Relaxed crystal structures

MgGaAlSe4 (I-4), relaxed in HSE06:
{"group": "I-4", "cell": {"a": 5.784, "c": 10.748}, "sites": [["Mg", "2a", 0, 0, 0], ["Ga", "2b", 0, 0, 0.5], ["Al", "2c", 0, 0.5, 0.25], ["Se", "8g", 0.2367, 0.2383, 0.6349]]}

MgCdBr4 (R-3m), relaxed in HSE06:
{"group": "R-3m", "cell": {"a": 3.949, "c": 42.918}, "sites": [["Mg", "3a", 0, 0, 0], ["Cd", "3b", 0, 0, 0.5], ["Br", "6c", 0, 0, 0.1297], ["Br", "6c", 0, 0, 0.2994]]}

MgCdBr4 (R-3m), relaxed in HSEsol:
{"group": "R-3m", "cell": {"a": 3.898, "c": 39.72}, "sites": [["Mg", "3a", 0, 0, 0], ["Cd", "3b", 0, 0, 0.5], ["Br", "6c", 0, 0, 0.127], ["Br", "6c", 0, 0, 0.2967]]}

MgCdBr4 (C2/m), relaxed in HSE06:
{"group": "C2/m", "cell": {"a": 14.708, "b": 3.947, "c": 6.865, "beta": 99.22}, "sites": [["Mg", "2a", 0, 0, 0], ["Cd", "2d", 0, 0.5, 0.5], ["Br", "4i", 0.1055, 0, 0.3589], ["Br", "4i", 0.6035, 0, 0.8788]]}

MgCdBr4 (I-4), relaxed in HSE06:
{"group": "I-4", "cell": {"a": 6.435, "c": 11.114}, "sites": [["Mg", "2a", 0, 0, 0], ["Cd", "2c", 0, 0.5, 0.25], ["Br", "8g", 0.2237, 0.2404, 0.122]]}
